Relaxed point defects in Mn3Al2Si3O12 (Ia-3d)

Each is one defect in a periodic cell, named by the atoms that it adds and removes. Nearby atoms may have rearranged, and its site needn't be the most stable one. Unless it was free, the lattice is the bulk crystal's, which may come from another functional.

One O vacancy (Al8Mn12O47Si12), relaxed in r2SCAN+U:
79
Lattice="5.8117 5.8117 -5.8117 5.8117 5.8117 5.8117 5.8117 -5.8117 5.8117" pbc="T T T"
O 6.952 3.463 -3.317
Mn 7.27 5.811 -2.869
O 9.139 4.675 -2.357
O 5.399 5.258 -1.767
Mn 5.813 2.914 -1.446
O 3.46 3.32 -1.152
O 8.163 2.509 -1.133
O 7.591 6.214 -0.56
O 11.083 4.05 -0.415
Si 8.775 7.357 -0.145
Al 5.803 0.007 0.002
Mn 2.89 1.453 -0.044
Si 8.716 1.458 -0.002
Mn 8.718 4.404 0.007
Al 5.829 5.82 -0.001
O 5.243 1.774 0.419
O 6.342 4.046 0.432
O 11.067 9.842 0.386
O 7.578 0.412 0.548
O 9.86 6.239 0.536
O 1.768 -0.407 0.552
O 9.28 2.5 1.133
Mn 11.597 2.905 1.442
Si 5.799 2.902 1.47
Si 11.629 8.717 1.45
O 5.399 -0.537 1.772
O 11.224 0.552 1.768
O 12.049 5.254 1.77
O 9.134 -1.13 2.343
O 8.314 4.68 2.348
O 3.306 1.152 2.395
O 6.956 2.359 2.496
O 10.494 8.168 2.496
O 4.667 3.424 2.558
Al 2.911 -2.902 2.909
Si 4.363 0.011 2.917
Mn 7.271 0 2.896
Si 10.175 0.003 2.903
Al 8.727 2.912 2.898
Si 7.272 5.821 2.893
Mn 10.172 5.845 2.85
Si 13.081 5.803 2.919
O 6.953 -2.347 3.304
O 12.766 2.369 3.314
O 10.49 3.461 3.308
O 8.313 6.962 3.445
O 9.131 1.142 3.453
O 14.128 4.651 3.483
O 5.415 0.577 4.042
O 6.231 5.267 4.036
O 12.031 6.364 4.044
Si 5.818 -2.899 4.352
Mn 5.884 2.914 4.369
Si 11.621 2.915 4.358
O 8.166 3.319 4.67
O 7.586 -0.401 5.251
O 9.85 5.41 5.26
O 15.665 6.219 5.257
O 6.369 -4.039 5.397
O 11.071 1.772 5.395
O 12.165 4.052 5.403
Al 5.813 -5.809 5.81
Si 8.725 -1.445 5.796
Al 5.81 0.01 5.811
Mn 8.734 1.452 5.812
Mn 14.519 4.326 5.792
Si 8.72 4.362 5.814
O 6.39 1.772 6.226
O 9.859 -0.409 6.37
O 8.174 -2.495 6.932
O 13.986 2.519 6.913
O 9.268 3.309 6.945
Mn 11.655 2.895 7.257
O 12.031 0.566 7.579
O 8.321 1.124 8.188
Al 8.692 -2.902 8.675
Mn 10.181 0.019 8.731
Al 14.534 2.913 8.688
O 10.491 2.354 9.125
